Relaxed surfaces of AlGa3Cu12 (Im-3m)

Miller indices refer to the conventional cell with roughly a = 7.3 Å. A slab's termination, or an adsorbate's site, needn't be the most stable one. Unless it was free, the lattice is the bulk crystal's, which may come from another functional.

A (111) slab with H added as an adsorbate (4 Al, 48 Cu, 12 Ga and 1 H atoms), relaxed in RPBE with the first 32 atoms held:
65
Lattice="10.5733 0 0 5.2866 9.1567 0 0 0 20.6297" pbc="T T F"
Ga 10.573 3.052 5.586
Ga 7.93 7.63 5.586
Ga 13.216 7.63 5.586
Al 5.287 3.052 5.741
Cu 1.312 0.757 5.847
Cu 3.981 0.764 5.841
Cu 6.592 0.764 5.841
Cu 9.261 0.757 5.847
Cu 2.652 3.066 5.841
Cu 7.921 3.066 5.841
Cu 3.958 5.327 5.841
Cu 6.616 5.327 5.841
Cu 9.249 5.34 5.849
Cu 11.898 5.34 5.849
Cu 5.287 7.642 5.847
Cu 10.573 7.634 5.849
Al 10.573 6.104 7.947
Ga 2.638 1.523 7.954
Cu 5.287 1.53 7.996
Ga 7.936 1.523 7.954
Cu 10.573 1.524 8.01
Cu 3.968 3.814 7.996
Cu 6.605 3.814 7.996
Cu 9.263 3.821 7.994
Cu 11.884 3.821 7.994
Ga 5.287 6.111 7.954
Cu 7.94 6.112 7.994
Cu 13.206 6.112 7.994
Cu 6.606 8.395 8.01
Cu 9.251 8.381 7.994
Cu 11.896 8.381 7.994
Cu 14.54 8.395 8.01
Cu 3.971 2.286 10.115
Cu 6.603 2.286 10.115
Cu 9.263 2.283 10.135
Cu 11.884 2.283 10.135
Cu 5.287 4.575 10.13
Cu 10.573 4.577 10.116
Cu 6.608 6.876 10.133
Cu 9.254 6.866 10.103
Cu 11.893 6.866 10.103
Cu 14.538 6.876 10.133
Cu 7.922 9.146 10.12
Cu 13.225 9.146 10.12
Ga 2.662 4.592 10.201
Ga 7.911 4.592 10.201
Al 5.287 9.133 10.202
Ga 10.573 9.146 10.169
Cu 1.328 0.754 12.277
Cu 3.955 0.778 12.279
Cu 6.619 0.778 12.279
Cu 9.245 0.754 12.277
Cu 2.659 3.036 12.283
Cu 7.914 3.036 12.283
Cu 9.257 5.348 12.277
Cu 11.889 5.348 12.277
Cu 5.287 7.613 12.344
Cu 10.573 7.613 12.273
Al 5.287 3.017 12.35
Cu 3.985 5.339 12.36
Cu 6.588 5.339 12.36
Ga 10.573 3.046 12.508
Ga 7.968 7.65 12.502
Ga 13.179 7.65 12.502
H 5.287 6.094 13.254

A (111) slab with H added as an adsorbate (4 Al, 48 Cu, 12 Ga and 1 H atoms), relaxed in RPBE with the first 32 atoms held:
65
Lattice="10.5733 0 0 5.2866 9.1567 0 0 0 20.6297" pbc="T T F"
Ga 10.573 3.052 5.586
Ga 7.93 7.63 5.586
Ga 13.216 7.63 5.586
Al 5.287 3.052 5.741
Cu 1.312 0.757 5.847
Cu 3.981 0.764 5.841
Cu 6.592 0.764 5.841
Cu 9.261 0.757 5.847
Cu 2.652 3.066 5.841
Cu 7.921 3.066 5.841
Cu 3.958 5.327 5.841
Cu 6.616 5.327 5.841
Cu 9.249 5.34 5.849
Cu 11.898 5.34 5.849
Cu 5.287 7.642 5.847
Cu 10.573 7.634 5.849
Al 10.573 6.104 7.947
Ga 2.638 1.523 7.954
Cu 5.287 1.53 7.996
Ga 7.936 1.523 7.954
Cu 10.573 1.524 8.01
Cu 3.968 3.814 7.996
Cu 6.605 3.814 7.996
Cu 9.263 3.821 7.994
Cu 11.884 3.821 7.994
Ga 5.287 6.111 7.954
Cu 7.94 6.112 7.994
Cu 13.206 6.112 7.994
Cu 6.606 8.395 8.01
Cu 9.251 8.381 7.994
Cu 11.896 8.381 7.994
Cu 14.54 8.395 8.01
Cu 6.602 2.293 10.112
Cu 9.261 2.284 10.114
Cu 10.59 4.581 10.141
Ga 13.211 4.581 10.124
Cu 6.613 6.881 10.12
Cu 9.251 6.868 10.106
Cu 11.901 6.852 10.141
Cu 7.921 9.146 10.12
Cu 13.226 9.151 10.114
Al 0.001 -0.001 10.175
Cu 3.957 2.307 10.154
Cu 11.893 2.299 10.16
Cu 5.267 4.577 10.154
Ga 7.935 4.584 10.17
Cu 14.529 6.864 10.16
Ga 10.571 9.149 10.17
Cu 1.331 0.766 12.272
Cu 3.957 0.779 12.281
Cu 6.619 0.778 12.272
Cu 9.248 0.765 12.264
Cu 2.659 3.04 12.342
Cu 7.922 3.035 12.272
Cu 3.983 5.333 12.342
Cu 6.59 5.34 12.281
Cu 9.27 5.345 12.273
Cu 11.898 5.34 12.333
Cu 5.289 7.62 12.272
Cu 10.579 7.612 12.273
Al 5.319 3.033 12.353
Ga 10.537 3.028 12.489
Ga 7.934 7.628 12.499
Ga 13.219 7.674 12.489
H 2.656 4.571 13.196

A (111) slab with CH3 added as an adsorbate (4 Al, 1 C, 48 Cu, 12 Ga and 3 H atoms), relaxed in RPBE with the first 32 atoms held:
68
Lattice="10.5733 0 0 5.2866 9.1567 0 0 0 20.6297" pbc="T T F"
Ga 10.573 3.052 5.586
Ga 7.93 7.63 5.586
Ga 13.216 7.63 5.586
Al 5.287 3.052 5.741
Cu 1.312 0.757 5.847
Cu 3.981 0.764 5.841
Cu 6.592 0.764 5.841
Cu 9.261 0.757 5.847
Cu 2.652 3.066 5.841
Cu 7.921 3.066 5.841
Cu 3.958 5.327 5.841
Cu 6.616 5.327 5.841
Cu 9.249 5.34 5.849
Cu 11.898 5.34 5.849
Cu 5.287 7.642 5.847
Cu 10.573 7.634 5.849
Al 10.573 6.104 7.947
Ga 2.638 1.523 7.954
Cu 5.287 1.53 7.996
Ga 7.936 1.523 7.954
Cu 10.573 1.524 8.01
Cu 3.968 3.814 7.996
Cu 6.605 3.814 7.996
Cu 9.263 3.821 7.994
Cu 11.884 3.821 7.994
Ga 5.287 6.111 7.954
Cu 7.94 6.112 7.994
Cu 13.206 6.112 7.994
Cu 6.606 8.395 8.01
Cu 9.251 8.381 7.994
Cu 11.896 8.381 7.994
Cu 14.54 8.395 8.01
Cu 9.268 2.278 10.106
Cu 11.879 2.278 10.106
Ga 7.942 4.585 10.144
Cu 10.573 4.575 10.121
Ga 13.204 4.585 10.144
Cu 6.607 6.887 10.106
Cu 9.249 6.869 10.121
Cu 11.898 6.869 10.121
Cu 14.539 6.887 10.106
Cu 7.913 9.148 10.106
Ga 10.573 9.142 10.144
Cu 13.234 9.148 10.106
Al -0.001 0 10.176
Cu 3.991 2.304 10.194
Cu 6.583 2.304 10.194
Cu 5.287 4.548 10.194
Cu 3.943 0.745 12.231
Cu 6.63 0.744 12.231
Cu 2.617 3.042 12.231
Cu 7.957 3.043 12.231
Cu 3.961 5.369 12.231
Cu 6.613 5.37 12.231
Cu 1.326 0.766 12.262
Cu 9.246 0.766 12.263
Cu 9.264 5.349 12.272
Cu 11.883 5.348 12.272
Cu 5.286 7.625 12.262
Cu 10.573 7.617 12.272
Ga 10.574 3.05 12.533
Ga 7.927 7.632 12.533
Ga 13.219 7.631 12.533
Al 5.285 3.053 12.739
C 5.281 3.056 14.779
H 4.385 3.573 15.15
H 5.279 2.024 15.159
H 6.173 3.573 15.159

A (111) slab (4 Al, 48 Cu and 12 Ga atoms), relaxed in RPBE with the first 32 atoms held:
64
Lattice="10.5733 0 0 5.2866 9.1567 0 0 0 20.6297" pbc="T T F"
Ga 10.573 3.052 5.586
Ga 7.93 7.63 5.586
Ga 13.216 7.63 5.586
Al 5.287 3.052 5.741
Cu 1.312 0.757 5.847
Cu 3.981 0.764 5.841
Cu 6.592 0.764 5.841
Cu 9.261 0.757 5.847
Cu 2.652 3.066 5.841
Cu 7.921 3.066 5.841
Cu 3.958 5.327 5.841
Cu 6.616 5.327 5.841
Cu 9.249 5.34 5.849
Cu 11.898 5.34 5.849
Cu 5.287 7.642 5.847
Cu 10.573 7.634 5.849
Al 10.573 6.104 7.947
Ga 2.638 1.523 7.954
Cu 5.287 1.53 7.996
Ga 7.936 1.523 7.954
Cu 10.573 1.524 8.01
Cu 3.968 3.814 7.996
Cu 6.605 3.814 7.996
Cu 9.263 3.821 7.994
Cu 11.884 3.821 7.994
Ga 5.287 6.111 7.954
Cu 7.94 6.112 7.994
Cu 13.206 6.112 7.994
Cu 6.606 8.395 8.01
Cu 9.251 8.381 7.994
Cu 11.896 8.381 7.994
Cu 14.54 8.395 8.01
Cu 3.971 2.292 10.131
Cu 6.603 2.292 10.131
Cu 9.264 2.286 10.134
Cu 11.883 2.286 10.134
Cu 5.287 4.572 10.131
Cu 10.573 4.578 10.117
Cu 6.612 6.88 10.134
Cu 9.251 6.868 10.117
Cu 11.895 6.868 10.117
Cu 14.535 6.88 10.134
Cu 7.921 9.148 10.134
Cu 13.225 9.148 10.134
Al 0 0 10.177
Ga 7.937 4.583 10.17
Ga 13.209 4.582 10.17
Ga 10.573 9.148 10.17
Cu 1.327 0.766 12.275
Cu 3.957 0.779 12.285
Cu 6.617 0.779 12.285
Cu 9.247 0.766 12.274
Cu 2.653 3.037 12.285
Cu 7.92 3.037 12.285
Cu 3.983 5.34 12.285
Cu 6.59 5.34 12.285
Cu 9.263 5.348 12.277
Cu 11.884 5.348 12.278
Cu 5.287 7.625 12.275
Cu 10.573 7.618 12.277
Al 5.287 3.052 12.39
Ga 10.573 3.052 12.538
Ga 7.93 7.631 12.539
Ga 13.217 7.631 12.538
